Relaxed point defects in AgZnGaTe3 (Cm)

Each is one defect in a periodic cell, named by the atoms that it adds and removes. Nearby atoms may have rearranged, and its site needn't be the most stable one. Unless it was free, the lattice is the bulk crystal's, which may come from another functional.

Ag in place of one Zn atom (Ag9Ga8Te24Zn7, charge -1), relaxed in r2SCAN+rVV10:
48
Lattice="2.6803 8.6508 -5.662 2.6803 -8.6508 -5.662 -11.7948 0 -5.6093" pbc="T T T"
Te -5.183 -0.002 -14.486
Ga -5.904 -2.134 -13.092
Ga -5.905 2.131 -13.094
Ga 1.335 0.001 -13.048
Te -1.179 0.008 -12.737
Ag -9.1 -8.647 -11.262
Ag -1.875 -2.168 -11.235
Ag -9.112 0.003 -11.221
Ag -1.88 2.183 -11.237
Te -4.556 -6.427 -10.863
Te -4.551 6.403 -10.87
Te -4.601 -2.152 -10.814
Te 2.677 0.003 -10.802
Te -4.604 2.136 -10.815
Zn -5.172 -4.334 -9.456
Zn -5.18 4.314 -9.457
Zn 2.059 -2.15 -9.415
Zn -5.186 -0.009 -9.413
Zn 2.053 2.155 -9.411
Te -0.536 -6.512 -8.853
Te -7.775 -4.379 -8.867
Te -7.779 4.374 -8.866
Te -0.538 6.513 -8.852
Te -0.537 -2.173 -8.842
Te -7.771 -0.005 -8.826
Te -0.542 2.172 -8.844
Ga -1.312 -4.349 -7.466
Ga -1.326 -0.001 -7.456
Ga -1.317 4.347 -7.468
Ga -8.507 -2.217 -7.448
Ga -8.505 2.209 -7.446
Te -3.87 -4.341 -7.186
Te -3.876 4.349 -7.188
Te 3.328 -2.192 -7.145
Te -3.882 0.005 -7.149
Te 3.328 2.195 -7.145
Ag 2.642 -4.375 -5.622
Ag -4.527 -2.189 -5.611
Ag -4.53 2.2 -5.609
Ag 2.639 4.379 -5.623
Te -0.066 -4.338 -5.162
Te -0.042 0 -5.174
Te -0.069 4.339 -5.163
Zn -0.629 -2.161 -3.773
Ag -7.879 -0.019 -3.782
Zn -0.626 2.162 -3.773
Te 0.712 -2.157 -1.548
Te 0.715 2.161 -1.549

Ag in place of one Ga atom (Ag9Ga7Te24Zn8, charge -2), relaxed in r2SCAN+rVV10:
48
Lattice="2.6803 8.6508 -5.662 2.6803 -8.6508 -5.662 -11.7948 0 -5.6093" pbc="T T T"
Zn -2.527 -0.004 -14.942
Te -5.15 -0.001 -14.488
Ga -5.899 -2.144 -13.056
Ga -5.899 2.142 -13.057
Te -1.256 0.001 -12.77
Ag 5.332 0.004 -11.29
Ag -1.931 2.146 -11.25
Ag -9.092 -4.408 -11.195
Ag -1.924 -2.145 -11.246
Ag -9.094 4.413 -11.197
Te -4.603 -6.533 -10.806
Te -4.631 -2.184 -10.77
Te 2.663 -0.002 -10.783
Te -4.635 2.18 -10.768
Te -4.601 6.531 -10.809
Zn -5.164 -4.377 -9.401
Zn 2.102 -2.094 -9.413
Zn -5.16 -0.004 -9.379
Zn 2.102 2.089 -9.411
Zn -5.167 4.377 -9.404
Te -0.514 -6.403 -8.948
Te -0.524 -2.147 -8.866
Te -0.525 2.144 -8.872
Te -0.512 6.405 -8.947
Te -7.761 -4.355 -8.796
Te -7.769 0 -8.842
Te -7.762 4.355 -8.797
Ga -1.254 -4.354 -7.528
Ga -1.291 0 -7.479
Ga -1.254 4.352 -7.532
Ga -8.561 -2.161 -7.424
Ga -8.56 2.16 -7.423
Te -3.831 -4.37 -7.18
Te -3.832 4.374 -7.185
Te 3.342 -2.206 -7.11
Te -3.862 0.005 -7.131
Te 3.343 2.211 -7.11
Ag -4.566 -2.218 -5.643
Ag 2.637 0.004 -5.622
Ag -4.57 2.23 -5.643
Te -0.014 -4.398 -5.202
Te -0.077 -0.003 -5.158
Te -0.017 4.391 -5.202
Zn -0.662 -2.256 -3.84
Zn -0.663 2.248 -3.838
Ag -3.944 0.002 -1.888
Te 0.672 -2.135 -1.573
Te 0.673 2.14 -1.572

Ag in place of one Ga atom (Ag9Ga7Te24Zn8, charge -1, atomic moments summing to 0.7 μB), relaxed in r2SCAN+rVV10:
48
Lattice="2.6803 8.6508 -5.662 2.6803 -8.6508 -5.662 -11.7948 0 -5.6093" pbc="T T T"
Zn -2.554 -0.022 -14.978
Te -5.164 -0.002 -14.494
Ga -5.902 -2.152 -13.068
Ga -5.902 2.148 -13.068
Te -1.23 0.005 -12.798
Ag 5.326 0.007 -11.299
Ag -9.087 -4.399 -11.2
Ag -1.932 -2.123 -11.236
Ag -1.931 2.136 -11.231
Ag -9.083 4.409 -11.201
Te -4.602 -6.534 -10.8
Te -4.638 -2.184 -10.77
Te 2.654 0.004 -10.78
Te -4.638 2.162 -10.768
Te -4.597 6.508 -10.806
Zn -5.185 -4.378 -9.405
Zn 2.104 -2.094 -9.409
Zn -5.185 -0.014 -9.377
Zn 2.105 2.099 -9.407
Zn -5.183 4.359 -9.4
Te -0.495 -6.395 -8.965
Te -0.512 6.41 -8.96
Te -0.529 -2.141 -8.854
Te -7.773 -4.345 -8.795
Te -7.782 -0.002 -8.842
Te -0.528 2.153 -8.849
Te -7.772 4.341 -8.795
Ga -1.23 -4.362 -7.513
Ga -1.296 0.004 -7.453
Ga -1.237 4.373 -7.506
Ga -8.57 -2.154 -7.424
Ga -8.566 2.149 -7.422
Te -3.828 -4.423 -7.184
Te -3.834 4.422 -7.174
Te 3.343 -2.201 -7.113
Te -3.875 0.001 -7.132
Te 3.344 2.208 -7.11
Ag -4.563 -2.241 -5.66
Ag -4.569 2.237 -5.654
Ag 2.646 0.002 -5.624
Te -0.006 -4.39 -5.19
Te -0.062 -0.002 -5.155
Te -0.002 4.397 -5.19
Zn -0.65 -2.241 -3.839
Zn -0.633 2.243 -3.845
Ag -3.925 0.015 -1.908
Te 0.667 -2.134 -1.567
Te 0.67 2.144 -1.566

Zn in place of one Te atom (Ag8Ga8Te23Zn9, charge +2), loosely relaxed in r2SCAN+rVV10:
48
Lattice="2.6803 8.6508 -5.662 2.6803 -8.6508 -5.662 -11.7948 0 -5.6093" pbc="T T T"
Te -5.144 0.018 -14.455
Ga -5.876 -2.186 -13.097
Ga 1.365 -0.006 -13.115
Ga -5.873 2.214 -13.089
Zn -1.203 0.011 -12.832
Ag -1.923 -2.12 -11.259
Ag -9.096 -0.004 -11.268
Ag -1.92 2.123 -11.245
Ag -9.134 4.274 -11.18
Te -4.544 -6.463 -10.784
Te -4.605 -2.109 -10.804
Te 2.64 -0.013 -10.83
Te -4.605 2.133 -10.797
Te -4.556 6.49 -10.793
Zn 2.064 -2.171 -9.458
Zn 2.072 2.152 -9.457
Zn -5.18 -4.302 -9.414
Zn -5.172 4.33 -9.413
Zn -5.213 0.009 -9.343
Te -0.548 -6.511 -8.885
Te -0.535 -2.135 -8.881
Te -0.53 2.126 -8.875
Te -0.559 6.493 -8.886
Te -7.763 -4.289 -8.822
Te -7.81 0.015 -8.836
Te -7.754 4.311 -8.816
Ga -1.27 -4.346 -7.493
Ga -1.262 4.332 -7.473
Ga -8.57 -2.133 -7.42
Ga -1.321 -0.005 -7.437
Ga -8.556 2.158 -7.408
Te -3.848 -4.471 -7.178
Te 3.362 -2.179 -7.205
Te 3.365 2.177 -7.202
Te -3.841 4.465 -7.174
Te -3.884 -0.005 -7.112
Ag -4.523 -2.264 -5.662
Ag -4.508 2.255 -5.659
Ag 2.639 -4.272 -5.575
Ag -11.772 0 -5.628
Te -0.067 -4.319 -5.17
Te -0.012 -0.012 -5.17
Te -0.05 4.3 -5.158
Zn -8.039 0.015 -3.933
Zn -0.611 -2.147 -3.766
Zn -0.59 2.123 -3.753
Te 0.655 -2.209 -1.482
Te 0.671 2.213 -1.47

Zn in place of one Te atom (Ag8Ga8Te23Zn9, charge +4), relaxed in r2SCAN+rVV10:
48
Lattice="2.6803 8.6508 -5.662 2.6803 -8.6508 -5.662 -11.7948 0 -5.6093" pbc="T T T"
Zn -2.541 0.003 -15.075
Te -5.118 0.001 -14.546
Ga -5.88 -2.139 -13.143
Ga 1.303 -0.004 -13.147
Ga -5.874 2.141 -13.143
Te -8.403 -6.3 -12.764
Te -1.233 0.003 -12.846
Te -8.399 6.307 -12.772
Ag -8.592 0.008 -11.424
Ag -1.93 -2.124 -11.279
Ag 5.337 -0.001 -11.315
Ag -1.922 2.127 -11.265
Ag -9.206 -4.101 -11.066
Te -4.632 -2.161 -10.862
Te 2.651 -0.006 -10.929
Te -4.629 2.164 -10.861
Te -4.569 -6.517 -10.804
Te -4.572 6.517 -10.798
Zn -5.115 -4.326 -9.492
Zn 2.069 -2.111 -9.535
Zn -5.15 0.001 -9.531
Zn 2.073 2.104 -9.543
Zn -5.128 4.324 -9.49
Te -0.648 -6.51 -8.948
Te -7.695 -4.396 -8.878
Te -0.522 -2.22 -8.936
Te -0.516 2.214 -8.923
Te -7.709 4.399 -8.886
Te -0.651 6.498 -8.942
Te -7.91 0.002 -8.802
Ga -1.626 -0.005 -8.178
Zn -10.468 0.006 -7.972
Ga -1.454 -4.338 -7.543
Ga -1.463 4.332 -7.538
Ga -8.41 -2.341 -7.418
Ga -8.413 2.344 -7.42
Te 3.334 -2.239 -7.272
Te 3.34 2.248 -7.281
Te -3.968 -4.373 -7.188
Te -3.961 -0.008 -7.213
Te -3.977 4.367 -7.189
Ag -4.589 -2.207 -5.71
Ag -4.585 2.192 -5.719
Ag 2.581 4.11 -5.47
Te -0.084 -4.391 -5.303
Te -0.09 4.384 -5.298
Zn -0.862 -2.77 -3.503
Zn -0.856 2.745 -3.51

Zn in place of one Te atom (Ag8Ga8Te23Zn9, charge -4), relaxed in r2SCAN+rVV10:
48
Lattice="2.6803 8.6508 -5.662 2.6803 -8.6508 -5.662 -11.7948 0 -5.6093" pbc="T T T"
Ag -5.742 0.003 -16.545
Zn -4.85 0.006 -14.161
Te -2.147 0.004 -13.269
Ga -5.83 -1.87 -13.094
Ga -5.845 1.875 -13.1
Te -8.424 -2.269 -12.672
Te -8.434 2.273 -12.668
Ga 0.659 -0.011 -12.488
Ag -1.947 -1.961 -11.303
Ag -1.952 1.958 -11.294
Ag -9.14 -4.494 -11.215
Te 3.168 -0.001 -10.784
Te -4.657 -2.245 -10.671
Te -4.665 2.243 -10.677
Zn 2.262 -2 -9.389
Zn -5.146 0 -9.384
Zn 2.261 2 -9.39
Zn -5.216 4.42 -9.352
Zn -5.211 -4.423 -9.35
Te -0.457 -2.108 -8.946
Te -7.767 0 -8.869
Te -0.458 2.11 -8.946
Te -0.568 -6.574 -8.762
Te -7.796 -4.482 -8.82
Te -7.799 4.486 -8.822
Te -0.568 6.573 -8.772
Ga -1.234 -4.347 -7.552
Ga -8.495 -2.273 -7.583
Ga -8.495 2.274 -7.583
Ga -1.244 4.349 -7.56
Ga -1.274 0 -7.51
Te -3.801 -4.437 -7.131
Te -3.829 0.004 -7.109
Te -3.81 4.429 -7.13
Ag 2.653 -0.001 -5.681
Ag -4.446 -2.237 -5.581
Ag -4.449 2.236 -5.566
Ag 2.644 4.499 -5.605
Te -7.22 -2.201 -5.299
Te -7.223 2.196 -5.297
Te -0.071 -4.366 -5.176
Te -0.077 0.003 -5.182
Te -0.08 4.37 -5.184
Zn -8.548 -0.007 -4.557
Zn -0.701 -2.202 -3.786
Zn -0.703 2.208 -3.787
Te 0.734 -2.081 -1.597
Te 0.734 2.084 -1.6

Zn in place of one Te atom (Ag8Ga8Te23Zn9, charge +3, atomic moments summing to 0.6 μB), relaxed in r2SCAN+rVV10:
48
Lattice="2.6803 8.6508 -5.662 2.6803 -8.6508 -5.662 -11.7948 0 -5.6093" pbc="T T T"
Te -5.108 0.002 -14.531
Ga -5.875 -2.13 -13.104
Ga 1.33 -0.003 -13.132
Ga -5.877 2.131 -13.102
Te -1.216 0 -12.826
Te -8.398 -6.363 -12.73
Te -8.385 6.382 -12.737
Ag -1.939 -2.142 -11.274
Ag -8.875 0.001 -11.282
Ag -1.936 2.144 -11.275
Ag -9.138 -4.167 -11.127
Ag -9.145 4.189 -11.139
Te 2.691 -0.01 -10.909
Te -4.547 -6.5 -10.797
Te -4.641 -2.15 -10.814
Te -4.636 2.152 -10.817
Te -4.546 6.505 -10.788
Zn -5.149 -4.332 -9.453
Zn 2.104 -2.144 -9.524
Zn -5.292 0.003 -9.471
Zn 2.103 2.125 -9.525
Zn -5.151 4.329 -9.456
Zn -5.193 -8.644 -9.409
Te -0.495 -2.223 -8.935
Te -0.497 2.213 -8.934
Te -0.567 6.513 -8.908
Te -7.735 -4.373 -8.828
Te -7.918 0.003 -8.769
Te -7.739 4.374 -8.835
Ga -1.618 -0.006 -8.18
Ga -1.372 -4.345 -7.504
Ga -1.376 4.332 -7.504
Ga -8.457 -2.253 -7.391
Ga -8.473 2.257 -7.394
Te -3.907 -4.359 -7.183
Te 3.328 -2.176 -7.232
Te -3.95 -0.002 -7.206
Te 3.325 2.181 -7.231
Te -3.913 4.36 -7.182
Ag -4.542 -2.203 -5.661
Ag -4.54 2.2 -5.664
Ag -11.745 0.007 -5.65
Te -0.045 -4.319 -5.238
Te -0.054 4.299 -5.234
Zn -0.693 -2.38 -3.643
Zn -0.689 2.346 -3.649
Zn 0.556 0.002 -3.205
Te -3.246 2.128 -3.249

Zn in place of one Te atom (Ag8Ga8Te23Zn9, charge -3, atomic moments summing to 0.6 μB), relaxed in r2SCAN+rVV10:
48
Lattice="2.6803 8.6508 -5.662 2.6803 -8.6508 -5.662 -11.7948 0 -5.6093" pbc="T T T"
Ag -5.749 -0.053 -16.553
Zn -4.846 0.025 -14.159
Te -2.123 0.053 -13.273
Ga -5.842 -1.898 -13.099
Ga -5.792 1.904 -13.018
Te -8.419 -2.251 -12.689
Te -8.394 2.262 -12.685
Ga 0.698 -0.024 -12.571
Ag -1.925 -1.933 -11.321
Ag -1.932 1.993 -11.289
Ag -9.136 -4.466 -11.22
Te 3.108 -0.011 -10.788
Te -4.648 -2.218 -10.701
Te -4.639 2.264 -10.63
Zn -5.21 -4.412 -9.375
Zn 2.225 -2.038 -9.401
Zn -5.153 0.007 -9.375
Zn 2.253 2.028 -9.398
Zn -5.22 4.447 -9.324
Te -0.469 -2.11 -8.949
Te -7.773 -0.007 -8.869
Te -0.45 2.117 -8.942
Te -0.583 -6.58 -8.762
Te -7.788 -4.496 -8.826
Te -7.815 4.489 -8.839
Te -0.574 6.561 -8.762
Ga -1.253 -4.344 -7.56
Ga -8.507 -2.281 -7.569
Ga -8.496 2.267 -7.57
Ga -1.275 0.003 -7.511
Ga -1.248 4.335 -7.543
Te -3.819 -4.416 -7.144
Te -3.83 0.002 -7.11
Te -3.815 4.441 -7.108
Ag 2.653 0.011 -5.681
Ag -4.439 -2.227 -5.573
Ag -4.445 2.23 -5.569
Ag 2.635 4.473 -5.622
Te -7.214 -2.207 -5.295
Te -7.222 2.186 -5.293
Te -0.068 -4.357 -5.194
Te -0.071 -0.004 -5.186
Te -0.078 4.334 -5.161
Zn -8.538 -0.023 -4.567
Zn -0.713 -2.2 -3.808
Zn -0.71 2.168 -3.763
Te 0.715 -2.103 -1.609
Te 0.732 2.074 -1.546

Ga in place of one Te atom (Ag8Ga9Te23Zn8, charge +3), relaxed in r2SCAN+rVV10:
48
Lattice="2.6803 8.6508 -5.662 2.6803 -8.6508 -5.662 -11.7948 0 -5.6093" pbc="T T T"
Te -5.103 -0.002 -14.465
Ga -5.886 -2.142 -13.075
Ga 1.344 -0.002 -13.122
Ga -5.882 2.14 -13.074
Te -1.208 0.002 -12.856
Ag -9.086 -4.373 -11.272
Ag -1.887 -2.115 -11.252
Ag -9.091 4.4 -11.289
Ag -8.948 0.011 -11.224
Ag 5.283 0.004 -11.173
Ag -1.88 2.118 -11.245
Te 2.61 -0.012 -10.854
Te -4.588 -6.496 -10.809
Te -4.596 -2.184 -10.813
Te -4.592 2.184 -10.812
Te -4.591 6.499 -10.804
Zn 2.093 -2.137 -9.453
Zn -5.141 0 -9.503
Zn 2.1 2.113 -9.457
Zn -5.192 -4.341 -9.444
Zn -5.199 4.34 -9.446
Te -0.592 -6.496 -8.912
Te -7.783 -4.392 -8.871
Te -0.512 -2.236 -8.879
Te -0.505 2.227 -8.873
Te -7.793 4.395 -8.881
Te -0.603 6.481 -8.902
Te -7.739 0.003 -8.781
Ga -1.586 -0.004 -8.109
Ga -1.441 -4.358 -7.468
Ga -8.434 -2.244 -7.453
Ga -8.438 2.249 -7.455
Ga -1.453 4.341 -7.466
Te -3.966 -4.364 -7.161
Te 3.32 -2.184 -7.165
Te -11.031 -2.032 -7.179
Te -3.927 -0.008 -7.173
Te -11.034 2.056 -7.162
Te 3.325 2.2 -7.168
Te -3.977 4.359 -7.16
Ag -4.584 2.185 -5.655
Ag -4.588 -2.198 -5.65
Te -0.003 -4.41 -5.257
Te -0.006 4.397 -5.264
Ga 0.864 0.015 -3.869
Zn -7.89 0.004 -3.77
Zn -0.777 2.765 -3.46
Zn -0.792 -2.801 -3.437

Ga in place of one Te atom (Ag8Ga9Te23Zn8, charge -3), relaxed in r2SCAN+rVV10:
48
Lattice="2.6803 8.6508 -5.662 2.6803 -8.6508 -5.662 -11.7948 0 -5.6093" pbc="T T T"
Ag -5.751 0.003 -16.575
Ga -4.954 0.002 -14.174
Te -2.12 0.005 -13.242
Ga -5.818 -1.971 -13.07
Ga -5.821 1.973 -13.074
Te -8.407 -2.255 -12.689
Te -8.409 2.26 -12.691
Ga 0.729 -0.009 -12.525
Ag -1.933 -2 -11.308
Ag -1.934 2.001 -11.301
Te 3.143 0 -10.803
Te -4.643 -2.243 -10.686
Te -4.646 2.241 -10.688
Zn 2.257 -2.02 -9.408
Zn -5.148 -0.001 -9.386
Zn 2.255 2.025 -9.412
Zn -5.199 -4.419 -9.348
Zn -5.204 4.415 -9.349
Te -0.447 -2.109 -8.949
Te -7.765 0 -8.874
Te -0.449 2.11 -8.946
Te -0.582 -6.574 -8.755
Te -7.788 -4.456 -8.843
Te -7.793 4.46 -8.844
Te -0.581 6.572 -8.761
Ga -8.511 -2.261 -7.568
Ga -8.51 2.261 -7.569
Ga -1.235 -4.335 -7.546
Ga -1.272 -0.001 -7.513
Ga -1.24 4.336 -7.548
Te -3.806 -4.404 -7.131
Te -3.831 0.003 -7.121
Te -3.812 4.402 -7.131
Ag 2.659 0.002 -5.681
Ag 2.642 -4.467 -5.621
Ag -4.463 -2.213 -5.568
Ag -4.466 2.214 -5.558
Ag 2.634 4.47 -5.621
Te -7.241 -2.191 -5.286
Te -7.244 2.187 -5.286
Te -0.072 -4.342 -5.171
Te -0.068 0.001 -5.188
Te -0.079 4.345 -5.17
Zn -8.504 -0.005 -4.482
Zn -0.714 -2.178 -3.78
Zn -0.717 2.179 -3.781
Te 0.725 -2.086 -1.583
Te 0.725 2.089 -1.585

Ga in place of one Te atom (Ag8Ga9Te23Zn8, charge -2, atomic moments summing to 0.5 μB), loosely relaxed in r2SCAN+rVV10:
48
Lattice="2.6803 8.6508 -5.662 2.6803 -8.6508 -5.662 -11.7948 0 -5.6093" pbc="T T T"
Ga -5.062 0.003 -14.242
Ga -5.846 -1.983 -13.111
Te -1.433 0.011 -13.117
Ga -5.851 1.983 -13.111
Ga 1.2 -0.005 -12.969
Ag -1.933 -1.972 -11.258
Ag -1.922 1.988 -11.253
Te 2.906 0.011 -10.882
Te -4.627 -2.217 -10.736
Te -4.624 2.201 -10.737
Zn -5.206 -4.386 -9.373
Zn 2.124 -2.05 -9.427
Zn -5.169 -0.013 -9.399
Zn 2.138 2.062 -9.421
Zn -5.207 4.366 -9.368
Te -0.525 -2.108 -8.89
Te -7.786 -0.006 -8.859
Te -0.518 2.127 -8.889
Te -0.566 -6.504 -8.835
Te -7.807 -4.414 -8.83
Te -7.807 4.411 -8.831
Te -0.564 6.523 -8.834
Ga -1.31 -4.3 -7.485
Ga -8.515 -2.234 -7.51
Ga -8.507 2.227 -7.514
Ga -1.312 4.318 -7.493
Ga -1.315 0.011 -7.448
Te -3.872 -4.41 -7.117
Te 3.348 -2.227 -7.142
Te -3.873 0.003 -7.121
Te 3.351 2.213 -7.131
Te -3.874 4.42 -7.115
Ag 2.65 -0.01 -5.665
Ag 2.619 -4.392 -5.605
Ag -4.525 -2.202 -5.611
Ag -4.538 2.21 -5.615
Ag 2.622 4.375 -5.608
Ag -10.988 0.004 -5.392
Te -0.088 -4.348 -5.151
Te -7.254 -2.191 -5.216
Te -7.26 2.174 -5.214
Te -0.087 4.362 -5.159
Te -0.059 0 -5.148
Zn -8.391 -0.017 -4.238
Zn -0.666 2.173 -3.762
Zn -0.678 -2.163 -3.75
Te 0.712 -2.15 -1.525
Te 0.718 2.141 -1.537

Ga in place of one Ag atom (Ag7Ga9Te24Zn8, charge +2), relaxed in r2SCAN+rVV10:
48
Lattice="2.6803 8.6508 -5.662 2.6803 -8.6508 -5.662 -11.7948 0 -5.6093" pbc="T T T"
Te -5.148 0 -14.596
Ga 1.366 0.001 -13.206
Ga -5.901 -2.237 -13.105
Ga -5.9 2.238 -13.103
Te -1.182 0.004 -12.78
Ag -1.865 -2.194 -11.275
Ag -1.867 2.202 -11.271
Ag -9.116 0.005 -11.24
Te -4.578 -2.131 -10.855
Te 2.729 0.001 -10.87
Te -4.578 2.13 -10.853
Te -4.585 -6.469 -10.757
Te -4.583 6.467 -10.757
Zn -5.169 -4.263 -9.42
Zn 2.071 -2.211 -9.435
Zn -5.169 -0.002 -9.419
Zn 2.074 2.212 -9.436
Zn -5.168 4.263 -9.419
Te -0.563 -6.457 -8.863
Te -0.525 -2.135 -8.887
Te -0.523 2.136 -8.885
Te -0.565 6.457 -8.862
Te -7.781 -4.264 -8.826
Te -7.787 0.001 -8.837
Te -7.78 4.265 -8.827
Ga -1.322 -4.274 -7.462
Ga -1.327 0 -7.461
Ga -1.321 4.273 -7.457
Ga -8.486 -2.118 -7.378
Ga -8.487 2.12 -7.379
Te -3.879 -4.298 -7.169
Te 3.343 -2.174 -7.176
Te -3.885 0.004 -7.16
Te 3.343 2.181 -7.176
Te -3.877 4.301 -7.169
Ag 2.639 -4.292 -5.58
Ag -4.563 -2.154 -5.605
Ag -4.567 2.16 -5.603
Ag 2.641 4.303 -5.583
Te -0.06 -4.281 -5.155
Te -0.027 0 -5.171
Te -0.057 4.281 -5.151
Zn -0.692 -2.112 -3.788
Zn -0.687 2.111 -3.781
Zn -7.814 -0.002 -3.746
Te 0.657 -2.155 -1.454
Te 0.656 2.161 -1.449
Ga 0.02 0.001 -0.082

Ga in place of one Zn atom (Ag8Ga9Te24Zn7, charge -1), loosely relaxed in r2SCAN+rVV10:
48
Lattice="2.6803 8.6508 -5.662 2.6803 -8.6508 -5.662 -11.7948 0 -5.6093" pbc="T T T"
Ag -6.45 -0.001 -16.791
Te -5.027 0.001 -14.315
Te -1.315 0.001 -13.107
Ga -5.888 -2.133 -13.006
Ga 1.216 -0.004 -12.99
Ga -5.887 2.132 -13.004
Ag -1.845 -1.975 -11.297
Ag -1.842 1.971 -11.292
Ag -9.146 -4.384 -11.201
Ag -9.073 0.003 -11.172
Te -4.481 -6.439 -10.778
Te 2.63 -0.004 -10.76
Te -4.483 6.449 -10.767
Te -4.568 -2.162 -10.744
Te -4.564 2.168 -10.745
Zn -5.118 -4.341 -9.371
Zn 2.05 -2.167 -9.374
Zn -5.18 0.004 -9.372
Zn 2.046 2.158 -9.375
Zn -5.108 4.346 -9.369
Te -0.553 -2.166 -8.86
Te -0.554 2.153 -8.858
Te -7.733 4.445 -8.855
Te -0.498 -6.531 -8.773
Te -7.739 -4.44 -8.848
Te -7.752 0 -8.756
Te -0.503 6.522 -8.773
Ga -1.308 -4.346 -7.455
Ga -1.298 4.334 -7.453
Ga -8.423 -2.308 -7.399
Ga -1.297 -0.006 -7.438
Ga -8.424 2.314 -7.409
Te -3.858 -4.376 -7.09
Te -11.045 -2.166 -7.137
Te 3.343 -2.192 -7.108
Te -3.85 -0.004 -7.116
Te -11.045 2.169 -7.132
Te 3.343 2.195 -7.11
Te -3.847 4.373 -7.087
Ga -8.981 0.004 -5.553
Ag 2.65 4.391 -5.597
Ag -4.452 -2.19 -5.544
Ag -4.447 2.184 -5.542
Te -0.015 -0.004 -5.153
Te -0.056 -4.337 -5.14
Te -0.049 4.328 -5.138
Zn -0.61 -2.162 -3.75
Zn -0.606 2.155 -3.749

Zn in place of one Ag atom (Ag15Ga16Te48Zn17, charge +1), relaxed in r2SCAN+rVV10:
96
Lattice="5.3606 8.6508 -11.324 -5.3606 8.6508 11.324 11.7948 8.6508 5.6093" pbc="T T T"
Ga 5.9 10.855 -7.508
Te 10.598 12.977 -7.194
Ag 2.668 4.317 -5.634
Ag 2.67 8.651 -5.62
Ag 9.907 10.815 -5.649
Ag 2.67 12.987 -5.635
Ag 9.915 15.139 -5.645
Te 7.172 10.806 -5.216
Zn 6.607 8.653 -3.803
Zn 6.603 12.983 -3.82
Zn 13.884 15.12 -3.828
Te 4.008 8.649 -3.206
Te 3.992 12.989 -3.204
Te 11.28 15.143 -3.241
Ga 3.244 6.487 -1.803
Ga 3.243 10.81 -1.804
Ga 10.496 12.966 -1.844
Ga 3.291 15.158 -1.793
Ga 10.494 17.298 -1.842
Te 7.92 8.652 -1.554
Te 7.93 12.978 -1.575
Te 15.151 15.138 -1.564
Te 15.15 19.467 -1.564
Te 7.933 17.303 -1.541
Ag -0.012 8.653 0.036
Ag 7.235 10.823 -0.019
Ag 7.246 15.13 -0.009
Ag 7.25 19.477 -0.01
Ag -0.019 4.357 0.054
Ag -0.017 12.954 0.052
Te 4.52 6.488 0.482
Te 4.519 10.806 0.482
Te 11.742 12.965 0.472
Te 4.529 15.134 0.496
Te 11.744 17.302 0.46
Zn 11.144 10.797 1.849
Zn 11.161 15.141 1.844
Zn 3.927 17.309 1.843
Zn 11.163 19.463 1.846
Zn 3.94 4.339 1.878
Zn 3.964 8.644 1.885
Zn 3.948 12.96 1.875
Te 1.275 17.303 2.347
Te 1.338 4.35 2.446
Te 1.354 8.651 2.443
Te 8.557 10.828 2.404
Te 1.344 12.952 2.444
Te 8.562 15.137 2.415
Te 8.563 19.462 2.414
Ga 0.569 6.508 3.849
Ga 7.828 8.65 3.771
Ga 0.568 10.794 3.847
Ga 7.795 12.989 3.822
Ga 0.54 15.098 3.813
Ga 7.777 17.299 3.802
Ga 7.792 21.609 3.82
Te 5.281 8.653 4.148
Te 5.24 12.98 4.13
Te 12.476 15.139 4.094
Te 5.209 17.304 4.11
Te 12.476 19.469 4.096
Te 12.47 23.812 4.143
Te 12.47 10.796 4.15
Ag -2.683 8.653 5.677
Ag 4.553 10.819 5.679
Ag 4.545 15.143 5.674
Te 1.831 6.497 6.137
Te 9.178 8.648 6.072
Te 1.828 10.809 6.138
Te 9.058 12.992 6.116
Te 1.81 15.153 6.104
Te 9.052 17.302 6.092
Te 9.059 21.608 6.111
Zn 1.267 8.652 7.535
Zn 8.521 10.824 7.496
Zn 1.241 12.979 7.502
Zn 8.483 15.158 7.503
Zn 8.486 19.447 7.505
Te -1.35 8.651 8.102
Te 5.917 10.804 8.083
Te -1.369 12.962 8.118
Te 5.888 15.143 8.084
Te 5.89 19.456 8.086
Ga -2.071 10.792 9.528
Ga 5.136 12.982 9.48
Ga 5.119 17.299 9.483
Te 2.57 12.978 9.746
Te 9.804 15.141 9.745
Te 9.805 19.466 9.747
Ag 1.874 15.131 11.305
Te -0.829 10.824 11.816
Te 6.383 12.986 11.795
Te 6.39 17.304 11.784
Zn 5.781 15.155 13.166
Te 3.195 15.121 13.73
Zn 6.467 17.301 16.851
